Relaxed structures: P4/mmm TiAlN2(001) [rock salt (100)] on R32 Ni3S2(10-11)

2 cells of TiAlN2(001) on 1 of Ni3S2(10-11), with [1-10] along [1-10-1]; the film is strained by −2.3% and −3.2% in the plane and +2.5% along its normal. The learned potential PET-MAD placed the film on the substrate, for up to three pairs of terminations. DFT then relaxed up to 6 Å on each side of the interface, with the rest of the substrate held and the rest of the film rigid, and the same atoms of each slab alone.

The interface (6 Al, 12 N, 9 Ni, 6 S and 6 Ti atoms), relaxed in r2SCAN+rVV10:
39
Lattice="4.0214 0 0 0.039 4.0212 0 0 0 38.4" pbc="T T F"
S 1.015 1.051 7.566
Ni 3.016 0.219 7.699
Ni 1.098 3.072 8.559
S 3.122 3.098 9.589
Ni 0.121 1.109 9.656
Ni 3.055 0.044 11.588
S 1.067 1.042 11.634
Ni 1.094 3.034 12.613
Ni 0.048 1.055 13.628
S 3.097 3.056 13.595
Ni 2.976 0.03 15.575
S 0.998 1.047 15.639
Ni 1.042 3.057 16.771
Ni 3.906 1.087 17.637
S 3.024 3.077 17.642
Ti 2.021 0.067 19.622
Ti 3.978 2.084 19.915
N 1.97 2.074 20.211
N 4.003 0.056 20.255
Al 1.979 2.068 22.138
Al 3.98 0.057 22.162
N 3.99 2.063 22.335
N 1.968 0.058 22.377
Ti 1.966 0.056 24.421
Ti 3.995 2.067 24.432
N 3.977 0.056 24.513
N 1.985 2.067 24.518
N 1.966 0.056 26.606
Al 3.977 0.056 26.606
Al 1.985 2.067 26.606
N 3.996 2.067 26.606
Ti 1.967 0.054 28.736
N 3.978 0.055 28.734
N 1.986 2.066 28.734
Ti 3.997 2.065 28.736
N 1.963 0.056 30.943
Al 3.976 0.058 30.858
Al 1.985 2.069 30.858
N 3.993 2.066 30.943

The strained slab of P4/mmm TiAlN2(001) [rock salt (100)] alone (6 Al, 12 N and 6 Ti atoms), relaxed in r2SCAN+rVV10:
24
Lattice="4.0214 0 0 0.039 4.0212 0 0 0 24" pbc="T T F"
Ti 1.981 0.064 6.644
N 3.992 0.064 6.596
N 2.001 2.075 6.593
Ti 4.012 2.075 6.644
N 1.982 0.065 8.725
Al 3.992 0.065 8.717
Al 2.001 2.075 8.718
N 4.011 2.076 8.725
Ti 1.982 0.065 10.873
N 3.993 0.065 10.873
N 2.002 2.076 10.874
Ti 4.012 2.076 10.873
N 1.982 0.065 13.019
Al 3.993 0.065 13.019
Al 2.002 2.076 13.019
N 4.013 2.076 13.019
Ti 1.983 0.064 15.148
N 3.994 0.064 15.147
N 2.003 2.075 15.147
Ti 4.013 2.074 15.148
Al 3.993 0.067 17.271
Al 2.002 2.078 17.271
N 1.979 0.065 17.355
N 4.009 2.075 17.355

The interface (6 Al, 12 N, 9 Ni, 6 S and 6 Ti atoms), relaxed in r2SCAN+rVV10:
39
Lattice="4.0214 0 0 0.039 4.0212 0 0 0 38.4" pbc="T T F"
S 1.015 1.051 7.561
Ni 3.016 0.219 7.694
Ni 1.098 3.072 8.553
S 3.122 3.098 9.584
Ni 0.121 1.109 9.651
Ni 3.055 0.044 11.583
S 1.067 1.042 11.628
Ni 1.094 3.034 12.607
Ni 0.059 1.054 13.623
S 3.099 3.057 13.59
Ni 3.004 0.051 15.563
S 1.038 1.059 15.603
Ni 1.092 3.055 16.688
Ni 4 1.096 17.581
S 3.084 3.108 17.728
Al 0.712 1.2 19.927
Al 2.755 3.213 20.09
N 2.698 1.196 20.358
N 0.753 3.205 20.359
Ti 2.733 1.195 22.369
Ti 0.743 3.207 22.366
N 2.755 3.206 22.53
N 0.721 1.196 22.566
Al 0.725 1.196 24.583
Al 2.756 3.207 24.583
N 2.735 1.197 24.652
N 0.745 3.207 24.653
N 0.725 1.196 26.785
Ti 2.736 1.196 26.785
Ti 0.745 3.207 26.785
N 2.755 3.207 26.785
Al 0.725 1.197 28.901
N 2.735 1.196 28.904
N 0.744 3.207 28.904
Al 2.755 3.208 28.901
Ti 2.735 1.195 30.947
Ti 0.743 3.206 30.947
N 0.724 1.196 31.026
N 2.754 3.206 31.026

The strained slab of P4/mmm TiAlN2(001) [rock salt (100)] alone (6 Al, 12 N and 6 Ti atoms), relaxed in r2SCAN+rVV10:
24
Lattice="4.0214 0 0 0.039 4.0212 0 0 0 24" pbc="T T F"
N 2.8 1.192 6.591
N 0.809 3.203 6.591
Al 0.79 1.192 6.69
Al 2.82 3.203 6.69
N 0.79 1.192 8.803
Ti 2.8 1.192 8.799
Ti 0.809 3.203 8.799
N 2.82 3.203 8.803
Al 0.79 1.192 10.935
Al 2.82 3.203 10.935
N 2.8 1.192 10.967
N 0.809 3.202 10.967
N 0.79 1.192 13.108
Ti 2.8 1.192 13.108
Ti 0.809 3.202 13.108
N 2.82 3.202 13.108
Al 0.79 1.193 15.224
N 2.8 1.192 15.226
N 0.808 3.203 15.226
Al 2.82 3.204 15.224
N 0.789 1.192 17.349
Ti 2.799 1.191 17.27
Ti 0.808 3.202 17.27
N 2.819 3.202 17.349
